Relaxed structures from a DFT study of the aqueous cleavage of the Si-Cl bond of SiCl3-Cl by F⁻; 3 further explicit waters

They can include metastable forms and fragments. Learned potentials proposed many of the starting structures.

The reactants' complex (4 Cl, 1 F, 6 H, 3 O and 1 Si atoms, charge -1, singlet), relaxed in B3LYP-D4 in a continuum of water:
15
pbc="F F F"
Cl -2.481 -0.29 0.825
Si -1.344 1.16 1.69
Cl -0.743 2.496 0.276
Cl -2.452 2.13 3.102
Cl 0.286 0.321 2.577
F 0.939 -0.838 -1.174
O 0.738 -2.82 0.475
O -1.047 -0.277 -2.732
O 2.649 1.047 -0.72
H -0.041 -2.654 1.024
H 0.789 -2.039 -0.147
H -0.289 -0.47 -2.11
H -1.452 0.533 -2.39
H 2.472 1.379 0.171
H 1.974 0.323 -0.866

The products' complex (4 Cl, 1 F, 6 H, 3 O and 1 Si atoms, charge -1, singlet), relaxed in B3LYP-D4 in a continuum of water:
15
pbc="F F F"
Cl -3 0.606 0.864
Si -1.313 1.557 0.026
Cl -1.504 3.273 1.524
Cl -1.646 2.893 -1.573
Cl 3.924 -1.04 -0.724
F -1.121 0.285 -1.065
O 0.222 1.259 0.615
O -0.446 -2.344 -0.545
O 1.395 -1.078 0.706
H 0.507 1.849 1.331
H 2.288 -1.061 0.179
H -0.868 -1.533 -0.893
H 0.726 -1.677 0.203
H -0.155 -2.84 -1.327
H 0.993 -0.151 0.679

An intermediate (4 Cl, 1 F, 6 H, 3 O and 1 Si atoms, charge -1, singlet), relaxed in B3LYP-D4 in a continuum of water:
15
pbc="F F F"
Cl 3.15 2.614 -0.301
Si 1.499 1.34 -0.019
Cl -0.373 1.913 -0.817
Cl 0.977 2.372 1.922
Cl 1.787 -0.471 1.032
F 1.844 0.534 -1.462
O -1.832 -1.44 0.157
O -1.729 0.353 2.304
O 0.04 -1.635 -1.899
H -1.862 -2.336 0.524
H -1.149 -1.483 -0.554
H -1.692 -0.245 1.522
H -0.952 0.931 2.22
H -0.405 -1.533 -2.755
H 0.697 -0.915 -1.872

A reactant or product on its own (4 Cl and 1 Si atoms, singlet), relaxed in B3LYP-D4 in a continuum of water:
5
pbc="F F F"
Cl 1.775 -0.997 0.089
Si 0 0 0
Cl -0.268 0.742 -1.878
Cl 0.015 1.534 1.341
Cl -1.522 -1.279 0.448

A reactant or product on its own (3 Cl, 1 F and 1 Si atoms, singlet), relaxed in B3LYP-D4 in a continuum of water:
5
pbc="F F F"
F 0.317 0.913 1.337
Si 0.011 0.031 0.046
Cl 1.634 0.11 -1.165
Cl -0.345 -1.868 0.657
Cl -1.617 0.814 -0.874
